Relaxed point defects in Ti4GaN2 (Cmcm)

Each is one defect in a periodic cell, named by the atoms that it adds and removes. Nearby atoms may have rearranged, and its site needn't be the most stable one. Unless it was free, the lattice is the bulk crystal's, which may come from another functional.

One N vacancy (Ga10N19Ti40), relaxed in r2SCAN:
69
Lattice="-7.785 -5.168 0 7.785 -5.168 0 0 0 10.7421" pbc="T T T"
Ti 0 -10.318 0.004
Ti -4.671 -5.165 0
Ti 4.671 -5.165 0
N -3.142 -6.541 0.646
N 3.142 -6.541 0.646
N -1.549 -1.377 0.651
N 1.549 -1.377 0.651
Ti -1.642 -7.888 1.111
Ti 1.642 -7.888 1.111
Ti -3.095 -2.662 1.12
Ti 0 -2.679 1.103
Ti 3.095 -2.662 1.12
Ga 0 -9.154 2.655
Ti 0 -6.155 2.682
Ti -3.09 -6.072 2.68
Ti 3.09 -6.072 2.68
Ti -6.243 -6.039 2.689
Ti 6.243 -6.039 2.689
Ga -4.642 -4.053 2.693
Ga -1.525 -4.067 2.673
Ga 1.525 -4.067 2.673
Ga 4.642 -4.053 2.693
Ti -1.568 -7.86 4.278
Ti 1.568 -7.86 4.278
Ti -3.104 -2.67 4.258
Ti 0 -2.664 4.26
Ti 3.104 -2.67 4.258
N -3.118 -6.558 4.72
N 0 -6.577 4.73
N 3.118 -6.558 4.72
N -1.556 -1.379 4.724
N 1.556 -1.379 4.724
Ti -4.666 -5.172 5.373
Ti -1.552 -5.177 5.36
Ti 1.552 -5.177 5.36
Ti 4.666 -5.172 5.373
Ti 0 -0.003 5.395
N -1.556 -8.95 6.034
N 1.556 -8.95 6.034
N -3.108 -3.783 6.014
N 0 -3.789 6.018
N 3.108 -3.783 6.014
Ti -3.115 -7.661 6.483
Ti 0 -7.659 6.5
Ti 3.115 -7.661 6.483
Ti -1.553 -2.502 6.479
Ti 1.553 -2.502 6.479
Ti -3.121 -4.263 8.05
Ti 3.121 -4.263 8.05
Ga 0 -1.118 8.048
Ga -4.678 -6.291 8.052
Ga -1.557 -6.288 8.072
Ga 1.557 -6.288 8.072
Ga 4.678 -6.291 8.052
Ti -6.23 -4.258 8.075
Ti 0 -4.278 8.073
Ti 6.23 -4.258 8.075
Ti -3.118 -7.643 9.641
Ti 3.118 -7.643 9.641
Ti -1.547 -2.48 9.631
Ti 1.547 -2.48 9.631
Ti 0 -7.651 9.696
N -1.569 -8.958 10.096
N 1.569 -8.958 10.096
N -3.114 -3.773 10.091
N 0 -3.808 10.108
N 3.114 -3.773 10.091
Ti -1.652 -5.117 10.715
Ti 1.652 -5.117 10.715
